Relaxed structures: Cmcm V2B3(010) on I4/mmm Sr3Ti2O7(001)

8 cells of V2B3(010) on 5 of Sr3Ti2O7(001), with [10-1] along [2-10]; the film is strained by +3.8% and +2.0% in the plane and −0.8% along its normal. The learned potential PET-MAD placed the film on the substrate, for up to three pairs of terminations. DFT then relaxed up to 6 Å on each side of the interface, with the rest of the substrate held and the rest of the film rigid, and the same atoms of each slab alone.

The interface (96 B, 70 O, 30 Sr, 20 Ti and 64 V atoms), relaxed in r2SCAN+rVV10:
280
Lattice="3.896 7.7921 0 -7.7921 3.896 0 0 0 50.4" pbc="T T F"
O -3.9 3.893 6.958
O -0.004 3.893 6.958
O -3.9 7.789 6.958
O -0.004 7.789 6.958
O 3.892 7.789 6.958
Sr -1.94 1.952 7.158
Sr -5.836 5.848 7.158
Sr -1.94 5.848 7.158
Sr 1.956 5.848 7.158
Sr -1.94 9.744 7.158
O -0.001 1.946 8.907
Ti -7.787 3.898 8.867
O -5.845 3.894 8.907
Ti -3.891 3.898 8.867
O -1.949 3.894 8.907
Ti 0.005 3.898 8.867
O 1.947 3.894 8.907
O -3.897 5.842 8.907
O -0.001 5.842 8.907
Ti -3.891 7.794 8.867
O -1.949 7.79 8.907
Ti 0.005 7.794 8.867
O 1.947 7.79 8.907
O -3.897 9.738 8.907
O -0.001 9.738 8.907
Sr -1.943 1.949 10.889
O -3.898 3.894 10.874
O -0.002 3.894 10.874
Sr -5.839 5.845 10.889
Sr -1.943 5.845 10.889
Sr 1.953 5.845 10.889
O -3.898 7.79 10.874
O -0.002 7.79 10.874
O 3.894 7.79 10.874
Sr -1.943 9.741 10.889
Ti 0 0 12.844
O -3.896 1.948 12.814
O 0 1.948 12.814
O -5.844 3.896 12.814
Ti -3.896 3.896 12.844
O -1.948 3.896 12.814
Ti 0 3.896 12.844
O 1.948 3.896 12.814
O -3.896 5.844 12.814
O 0 5.844 12.814
Ti -3.896 7.792 12.844
O -1.948 7.792 12.814
Ti 0 7.792 12.844
O 1.948 7.792 12.814
O -3.896 9.74 12.814
Sr -1.948 1.948 14.612
Sr -5.844 5.844 14.612
Sr -1.948 5.844 14.612
Sr 1.948 5.844 14.612
Sr -1.948 9.74 14.612
O 0 0 14.801
O -3.896 3.896 14.801
O 0 3.896 14.801
O -3.896 7.792 14.801
O 0 7.792 14.801
O -1.948 1.948 17.087
O -5.844 5.844 17.087
O -1.948 5.844 17.087
O 1.948 5.844 17.087
O -1.948 9.74 17.087
Sr 0 0 17.276
Sr -3.896 3.896 17.276
Sr 0 3.896 17.276
Sr -3.896 7.792 17.276
Sr 0 7.792 17.276
Ti -1.948 1.948 19.044
Ti -5.844 5.844 19.044
Ti -1.948 5.844 19.044
Ti 1.948 5.844 19.044
Ti -1.948 9.74 19.044
O -3.896 1.948 19.073
O 0 1.948 19.073
O -5.844 3.896 19.073
O -1.948 3.896 19.073
O 1.948 3.896 19.073
O -3.896 5.844 19.073
O 0 5.844 19.073
O -1.948 7.792 19.073
O 1.948 7.792 19.073
O -3.896 9.74 19.073
Sr -7.744 3.888 20.999
Sr -3.938 3.931 20.993
Sr 0.037 3.887 20.988
O -1.905 5.844 20.999
Sr -3.926 7.774 20.995
Sr -0.017 7.785 20.971
O -1.911 1.875 21.097
O -5.912 5.819 21.075
O 1.947 5.893 21.073
O -1.926 9.769 21.06
Ti -1.925 1.947 22.93
O -1.9 3.899 22.924
O -3.867 5.835 22.854
Ti -1.944 5.859 22.869
O -1.958 7.794 22.902
O 1.919 3.904 23.018
Ti 1.937 5.844 22.959
O 0.004 5.889 22.954
O -3.922 9.743 22.992
Ti -1.961 9.734 22.96
O -3.877 1.959 23.104
O -5.858 3.858 23.055
Ti -5.848 5.815 23.096
O -0.018 1.916 23.229
O 1.948 7.808 23.22
Sr -3.764 3.993 24.624
Sr -3.891 7.687 24.626
Sr -0.026 4.057 24.66
Sr -0.146 7.795 24.671
Sr -3.887 11.498 24.779
O -5.47 5.742 25.02
O -1.907 5.953 25.05
O -2.207 9.492 25.14
O 1.815 5.713 25.284
O -2.04 2.567 25.515
V -1.831 6.129 26.982
V -2.641 9.236 27.017
V -3.539 2.262 27.118
V 2.066 4.443 27.107
V -4.881 5.361 27.094
V -1.014 3.098 27.155
V 1.261 6.974 27.184
V 0.168 0.396 27.357
B -3.725 7.241 27.64
B -5.604 3.327 27.739
B 0.04 5.159 27.725
B -0.745 8.112 27.668
B 1.059 2.365 27.769
B -2.843 4.283 27.765
B -4.579 10.113 27.774
B -1.809 1.225 27.889
B 0.61 3.78 28.641
B -3.292 5.754 28.589
B -0.345 6.66 28.602
B -4.187 8.645 28.609
B -1.252 9.607 28.598
B -2.292 2.784 28.727
B -6.149 4.772 28.699
B 2.599 7.604 28.731
V -4.221 3.776 29.537
V -1.32 4.739 29.529
V -5.194 6.702 29.521
V -2.272 7.662 29.487
V -0.327 1.816 29.584
V 1.608 5.712 29.55
V 0.631 8.624 29.555
V -3.22 10.587 29.552
B -2.29 2.791 30.422
B 0.632 3.771 30.39
B -6.15 4.752 30.413
B -3.256 5.729 30.362
B -0.344 6.681 30.368
B 2.592 7.642 30.435
B -4.208 8.634 30.369
B -1.29 9.606 30.368
B -1.796 1.324 31.248
B 1.142 2.318 31.238
B -5.672 3.274 31.234
B -2.771 4.267 31.233
B 0.149 5.229 31.231
B 3.087 6.182 31.239
B -3.731 7.18 31.221
B -0.827 8.141 31.224
V 0.159 0.356 32.095
V -3.737 2.304 32.095
V -0.815 3.278 32.095
V 2.107 4.252 32.095
V -4.711 5.226 32.095
V -1.789 6.2 32.095
V 1.133 7.174 32.095
V -2.763 9.122 32.095
B -1.79 1.331 32.955
B 1.132 2.305 32.955
B -5.686 3.279 32.955
B -2.764 4.253 32.955
B 0.158 5.227 32.955
B 3.08 6.201 32.955
B -3.738 7.175 32.955
B -0.816 8.149 32.955
B -2.277 2.791 33.887
B 0.645 3.765 33.887
B -6.173 4.739 33.887
B -3.251 5.713 33.887
B -0.329 6.687 33.887
B 2.594 7.661 33.887
B -4.225 8.635 33.887
B -1.303 9.609 33.887
V -0.328 1.817 34.532
V -4.224 3.765 34.532
V -1.302 4.739 34.532
V 1.62 5.713 34.532
V -5.198 6.687 34.532
V -2.276 7.661 34.532
V 0.646 8.635 34.532
V -3.25 10.583 34.532
V -2.278 2.791 36.179
V 0.644 3.764 36.179
V -6.174 4.739 36.179
V -3.252 5.713 36.179
V -0.33 6.687 36.179
V 2.592 7.661 36.179
V -4.226 8.635 36.179
V -1.304 9.609 36.179
B -0.33 1.816 36.825
B -4.226 3.764 36.825
B -1.304 4.738 36.825
B 1.618 5.712 36.825
B -5.2 6.686 36.825
B -2.278 7.66 36.825
B 0.644 8.634 36.825
B -3.252 10.582 36.825
B 0.159 0.356 37.756
B -3.737 2.304 37.756
B -0.815 3.278 37.756
B 2.107 4.252 37.756
B -4.711 5.226 37.756
B -1.789 6.2 37.756
B 1.133 7.174 37.756
B -2.763 9.122 37.756
V -1.79 1.33 38.617
V 1.132 2.304 38.617
V -5.686 3.278 38.617
V -2.764 4.252 38.617
V 0.158 5.226 38.617
V 3.08 6.2 38.617
V -3.738 7.174 38.617
V -0.816 8.148 38.617
B 0.157 0.357 39.478
B -3.739 2.305 39.478
B -0.816 3.279 39.478
B 2.106 4.253 39.478
B -4.713 5.227 39.478
B -1.79 6.201 39.478
B 1.132 7.175 39.478
B -2.765 9.123 39.478
B -0.33 1.818 40.314
B -4.226 3.766 40.314
B -1.304 4.74 40.314
B 1.619 5.714 40.314
B -5.2 6.688 40.314
B -2.278 7.662 40.314
B 0.644 8.636 40.314
B -3.252 10.584 40.314
V -2.277 2.791 41.151
V 0.645 3.765 41.151
V -6.173 4.739 41.151
V -3.251 5.713 41.151
V -0.329 6.688 41.151
V 2.593 7.662 41.151
V -4.225 8.636 41.151
V -1.303 9.61 41.151
B -0.331 1.817 42.042
B -4.227 3.765 42.042
B -1.305 4.739 42.042
B 1.617 5.713 42.042
B -5.201 6.687 42.042
B -2.279 7.662 42.042
B 0.643 8.636 42.042
B -3.253 10.583 42.042
B 0.156 0.353 42.998
B -3.74 2.301 42.998
B -0.818 3.275 42.998
B 2.104 4.249 42.998
B -4.714 5.223 42.998
B -1.792 6.197 42.998
B 1.13 7.171 42.998
B -2.766 9.119 42.998
V -1.792 1.329 43.49
V 1.13 2.303 43.49
V -5.688 3.277 43.49
V -2.766 4.251 43.49
V 0.156 5.225 43.49
V 3.078 6.199 43.49
V -3.74 7.173 43.49
V -0.818 8.147 43.49

The strained slab of Cmcm V2B3(010) alone (96 B and 64 V atoms), relaxed in r2SCAN+rVV10:
160
Lattice="3.896 7.7921 0 -7.7921 3.896 0 0 0 30.24" pbc="T T F"
V 0.17 0.345 6.928
V -3.726 2.293 6.928
V -0.804 3.266 6.928
V 2.118 4.241 6.928
V -4.7 5.214 6.928
V -1.778 6.189 6.928
V 1.144 7.162 6.928
V -2.752 9.11 6.928
B -1.778 1.318 7.493
B 1.144 2.292 7.493
B -5.674 3.266 7.493
B -2.752 4.24 7.493
B 0.17 5.214 7.493
B 3.092 6.188 7.493
B -3.726 7.162 7.493
B -0.804 8.136 7.493
B -2.265 2.78 8.409
B 0.657 3.753 8.409
B -6.161 4.728 8.408
B -3.239 5.702 8.409
B -0.317 6.675 8.409
B 2.605 7.65 8.409
B -4.213 8.623 8.409
B -1.291 9.598 8.409
V -0.317 1.806 9.303
V -4.213 3.753 9.303
V -1.291 4.728 9.303
V 1.631 5.701 9.303
V -5.187 6.676 9.303
V -2.265 7.649 9.303
V 0.657 8.624 9.303
V -3.239 10.572 9.303
B -2.265 2.78 10.152
B 0.657 3.753 10.152
B -6.161 4.728 10.152
B -3.239 5.702 10.152
B -0.317 6.675 10.152
B 2.605 7.65 10.152
B -4.213 8.623 10.152
B -1.291 9.598 10.152
B -1.778 1.319 10.995
B 1.144 2.292 10.995
B -5.674 3.266 10.995
B -2.752 4.24 10.995
B 0.17 5.215 10.995
B 3.092 6.188 10.995
B -3.726 7.163 10.995
B -0.804 8.136 10.995
V 0.17 0.344 11.857
V -3.726 2.292 11.857
V -0.804 3.267 11.857
V 2.118 4.241 11.857
V -4.7 5.215 11.857
V -1.778 6.189 11.857
V 1.144 7.163 11.857
V -2.752 9.111 11.857
B -1.778 1.319 12.717
B 1.144 2.293 12.717
B -5.675 3.267 12.717
B -2.753 4.241 12.717
B 0.17 5.215 12.717
B 3.092 6.189 12.717
B -3.727 7.163 12.717
B -0.805 8.137 12.717
B -2.265 2.779 13.649
B 0.657 3.753 13.649
B -6.161 4.727 13.649
B -3.239 5.701 13.649
B -0.317 6.675 13.649
B 2.605 7.649 13.649
B -4.213 8.623 13.649
B -1.291 9.597 13.649
V -0.317 1.805 14.294
V -4.213 3.753 14.294
V -1.291 4.727 14.294
V 1.631 5.701 14.294
V -5.187 6.675 14.294
V -2.265 7.649 14.294
V 0.657 8.623 14.294
V -3.239 10.571 14.294
V -2.266 2.779 15.941
V 0.656 3.753 15.941
V -6.163 4.727 15.941
V -3.24 5.701 15.941
V -0.318 6.675 15.941
V 2.604 7.649 15.941
V -4.214 8.623 15.941
V -1.292 9.597 15.941
B -0.319 1.804 16.587
B -4.215 3.752 16.587
B -1.293 4.726 16.587
B 1.629 5.7 16.587
B -5.189 6.674 16.587
B -2.267 7.648 16.587
B 0.655 8.622 16.587
B -3.241 10.57 16.587
B 0.17 0.344 17.519
B -3.726 2.292 17.519
B -0.804 3.266 17.519
B 2.118 4.24 17.519
B -4.7 5.214 17.519
B -1.778 6.188 17.519
B 1.144 7.162 17.519
B -2.752 9.11 17.519
V -1.779 1.318 18.379
V 1.143 2.292 18.379
V -5.675 3.266 18.379
V -2.753 4.24 18.379
V 0.169 5.214 18.379
V 3.091 6.188 18.379
V -3.727 7.162 18.379
V -0.805 8.136 18.379
B 0.169 0.345 19.24
B -3.727 2.293 19.24
B -0.805 3.267 19.24
B 2.117 4.241 19.24
B -4.701 5.215 19.24
B -1.779 6.189 19.24
B 1.143 7.163 19.24
B -2.753 9.111 19.24
B -0.318 1.806 20.076
B -4.214 3.754 20.076
B -1.292 4.728 20.076
B 1.63 5.702 20.076
B -5.188 6.676 20.076
B -2.266 7.65 20.076
B 0.656 8.624 20.076
B -3.24 10.572 20.076
V -2.266 2.78 20.913
V 0.656 3.753 20.913
V -6.162 4.728 20.913
V -3.24 5.702 20.913
V -0.318 6.676 20.913
V 2.604 7.65 20.913
V -4.214 8.624 20.913
V -1.292 9.598 20.913
B -0.32 1.806 21.804
B -4.216 3.754 21.804
B -1.294 4.727 21.804
B 1.628 5.702 21.804
B -5.19 6.676 21.804
B -2.268 7.65 21.804
B 0.654 8.624 21.804
B -3.242 10.572 21.804
B 0.167 0.341 22.76
B -3.729 2.289 22.76
B -0.807 3.263 22.76
B 2.115 4.237 22.76
B -4.703 5.211 22.76
B -1.781 6.185 22.76
B 1.141 7.159 22.76
B -2.755 9.107 22.76
V -1.781 1.317 23.252
V 1.141 2.291 23.252
V -5.677 3.265 23.252
V -2.755 4.239 23.252
V 0.167 5.213 23.252
V 3.089 6.187 23.252
V -3.729 7.161 23.252
V -0.807 8.135 23.252
